Relaxed structures from a DFT study of the reaction Ru(tmm)(CO)3* → Ru(CO)3* + tmm* on Ru(0001) precovered with 10.1 H per nm²

They can include metastable forms and reference structures, such as a clean host or a free molecule. Learned potentials proposed many of the starting structures, and made any amorphous part.

A slab (H16Ru100), relaxed in rev-vdW-DF2 with the first 50 atoms held:
116
Lattice="13.5531 0 0 -6.7765 11.7373 0 0 0 25" pbc="T T F"
Ru 0 1.565 6
Ru 2.711 1.565 6
Ru 5.421 1.565 6
Ru 8.132 1.565 6
Ru 10.842 1.565 6
Ru -1.355 3.912 6
Ru 1.355 3.912 6
Ru 4.066 3.912 6
Ru 6.777 3.912 6
Ru 9.487 3.912 6
Ru -2.711 6.26 6
Ru 0 6.26 6
Ru 2.711 6.26 6
Ru 5.421 6.26 6
Ru 8.132 6.26 6
Ru -4.066 8.607 6
Ru -1.355 8.607 6
Ru 1.355 8.607 6
Ru 4.066 8.607 6
Ru 6.776 8.607 6
Ru -5.421 10.955 6
Ru -2.711 10.955 6
Ru 0 10.955 6
Ru 2.711 10.955 6
Ru 5.421 10.955 6
Ru 1.355 0.782 8.138
Ru 4.066 0.782 8.138
Ru 6.777 0.782 8.138
Ru 9.487 0.782 8.138
Ru 12.198 0.782 8.138
Ru 0 3.13 8.138
Ru 2.711 3.13 8.138
Ru 5.421 3.13 8.138
Ru 8.132 3.13 8.138
Ru 10.843 3.13 8.138
Ru -1.355 5.477 8.138
Ru 1.355 5.477 8.138
Ru 4.066 5.477 8.138
Ru 6.777 5.477 8.138
Ru 9.487 5.477 8.138
Ru -2.711 7.825 8.138
Ru 0 7.825 8.138
Ru 2.711 7.825 8.138
Ru 5.421 7.825 8.138
Ru 8.132 7.825 8.138
Ru -4.066 10.172 8.138
Ru -1.355 10.172 8.138
Ru 1.355 10.172 8.138
Ru 4.066 10.172 8.138
Ru 6.777 10.172 8.138
Ru 5.421 1.57 10.25
Ru 1.363 3.908 10.25
Ru 0.001 1.567 10.265
Ru 2.715 1.565 10.267
Ru 8.13 1.563 10.265
Ru 10.843 1.565 10.262
Ru -1.353 3.91 10.263
Ru 4.066 3.912 10.27
Ru 6.774 3.916 10.267
Ru 9.486 3.911 10.268
Ru -2.708 6.258 10.269
Ru 0.005 6.258 10.264
Ru 2.712 6.255 10.267
Ru 5.417 6.257 10.251
Ru 8.132 6.259 10.265
Ru -4.065 8.607 10.269
Ru -1.354 8.605 10.27
Ru 1.361 8.604 10.267
Ru 4.07 8.606 10.264
Ru 6.776 8.608 10.265
Ru -5.421 10.957 10.268
Ru -2.711 10.955 10.264
Ru 0.002 10.955 10.265
Ru 2.712 10.953 10.262
Ru 5.421 10.954 10.262
Ru 4.089 0.803 12.341
Ru 6.739 0.799 12.343
Ru 2.712 3.136 12.326
Ru 5.415 3.124 12.325
Ru 0.034 3.151 12.343
Ru 1.367 5.447 12.342
Ru 4.076 5.474 12.325
Ru 6.747 5.485 12.34
Ru 5.427 7.784 12.343
Ru 1.37 0.816 12.367
Ru 9.471 0.796 12.39
Ru 12.219 0.79 12.389
Ru 8.096 3.124 12.366
Ru 10.863 3.144 12.392
Ru -1.335 5.465 12.363
Ru 9.466 5.487 12.394
Ru -2.709 7.824 12.392
Ru 0.004 7.799 12.393
Ru 2.738 7.795 12.368
Ru 8.116 7.815 12.362
Ru 6.78 10.146 12.392
Ru -4.044 10.185 12.391
Ru -1.353 10.19 12.362
Ru 1.334 10.184 12.392
Ru 4.061 10.151 12.391
H 0.003 0.014 13.415
H 8.11 0.019 13.42
H 10.841 0 13.405
H 2.733 0.052 13.418
H 9.471 2.345 13.415
H -1.33 2.357 13.42
H -2.701 4.683 13.426
H 8.077 4.69 13.418
H -1.335 7.028 13.434
H 1.387 6.998 13.418
H 9.463 7.03 13.435
H -2.708 9.415 13.434
H 0.005 9.407 13.425
H 2.718 9.381 13.416
H 5.413 9.363 13.419
H 8.114 9.386 13.426
